Relaxed structures from a DFT study of gaseous HfMeCl2; name: dichloro(methyl)hafnium

They can include metastable forms and fragments. An ion may have rearranged or come apart. Learned potentials proposed many of the starting structures.

The neutral form of HfMeCl2 (1 C, 2 Cl, 3 H and 1 Hf atoms, doublet), relaxed in ωB97X-D3(BJ):
7
pbc="F F F"
Hf -0.851 0.738 0.181
C 0.782 -0.686 -0.192
H 1.729 -0.345 0.245
H 0.946 -0.799 -1.273
H 0.566 -1.683 0.209
Cl -2.968 -0.21 0.508
Cl -0.203 2.985 0.322

The cation of HfMeCl2 (1 C, 2 Cl, 3 H and 1 Hf atoms, charge +1, singlet), relaxed in ωB97X-D3(BJ):
7
pbc="F F F"
Hf -1.223 0.322 0.012
C 0.627 -0.729 0.066
H 0.76 -1.234 1.033
H 1.475 -0.048 -0.07
H 0.671 -1.476 -0.739
Cl -1.08 1.818 1.697
Cl -1.23 1.347 -2

The anion of HfMeCl2 (1 C, 2 Cl, 3 H and 1 Hf atoms, charge -1, singlet), relaxed in ωB97X-D3(BJ):
7
pbc="F F F"
Hf -0.828 0.807 0.235
C 0.775 -0.676 -0.206
H 1.79 -0.264 -0.148
H 0.627 -1.079 -1.219
H 0.703 -1.505 0.516
Cl -2.936 -0.342 0.138
Cl -0.131 3.058 0.684
